Relaxed crystal structures

FeMoCl6 (P-31m), relaxed in r2SCAN+U+rVV10:
{"group": "P-31m", "cell": {"a": 6.129, "c": 6.092}, "sites": [["Fe", "1a", 0, 0, 0], ["Mo", "1b", 0, 0, 0.5], ["Cl", "6k", 0.3089, 0, 0.2421]]}

FeWCl6 (P-31m), relaxed in r2SCAN+U+rVV10:
{"group": "P-31m", "cell": {"a": 6.169, "c": 5.938}, "sites": [["Fe", "1a", 0, 0, 0], ["W", "1b", 0, 0, 0.5], ["Cl", "6k", 0.3116, 0, 0.255]]}

FeWCl5 (Ama2), relaxed in r2SCAN+U+rVV10:
{"group": "Ama2", "cell": {"a": 6.173, "b": 6.146, "c": 19.118}, "sites": [["W", "4a", 0, 0, 0], ["Fe", "4a", 0, 0, 0.2478], ["Cl", "4b", 0.25, 0.1722, 0.0852], ["Cl", "4b", 0.25, 0.1644, 0.9141], ["Cl", "4b", 0.25, 0.6883, 0.0008], ["Cl", "4b", 0.25, 0.7493, 0.2027], ["Cl", "4b", 0.25, 0.218, 0.3057]]}

FeWCl6 (Pmma), relaxed in r2SCAN+U+rVV10:
{"group": "Pmma", "cell": {"a": 6.031, "b": 10.631, "c": 6.14}, "sites": [["W", "2a", 0, 0, 0], ["Fe", "2d", 0, 0.5, 0.5], ["Cl", "2e", 0.25, 0, 0.3172], ["Cl", "4k", 0.25, 0.159, 0.843], ["Cl", "2f", 0.25, 0.5, 0.8032], ["Cl", "4k", 0.25, 0.3483, 0.3472]]}

FeWBr3Cl3 (Pmma), relaxed in r2SCAN+U+rVV10:
{"group": "Pmma", "cell": {"a": 6.108, "b": 10.995, "c": 6.44}, "sites": [["W", "2a", 0, 0, 0], ["Fe", "2d", 0, 0.5, 0.5], ["Br", "2e", 0.25, 0, 0.3275], ["Br", "4k", 0.25, 0.1676, 0.8401], ["Cl", "2f", 0.25, 0.5, 0.7885], ["Cl", "4k", 0.25, 0.3541, 0.3537]]}

FeWBr3Cl3 (Cc), relaxed in r2SCAN+U+rVV10:
{"group": "Cc", "cell": {"a": 6.32, "b": 11.228, "c": 12.019, "beta": 90.35}, "sites": [["Fe", "4a", 0, 0.0051, 0.25], ["W", "4a", -0.0031, 0.3319, 0.2514], ["Br", "4a", 0.1561, 0.1733, 0.1259], ["Cl", "4a", 0.8589, 0.1763, 0.3635], ["Br", "4a", 0.1689, 0.4935, 0.1267], ["Br", "4a", 0.8245, 0.4934, 0.3768], ["Cl", "4a", 0.1914, 0.154, 0.6368], ["Cl", "4a", 0.8065, 0.1515, 0.8648]]}
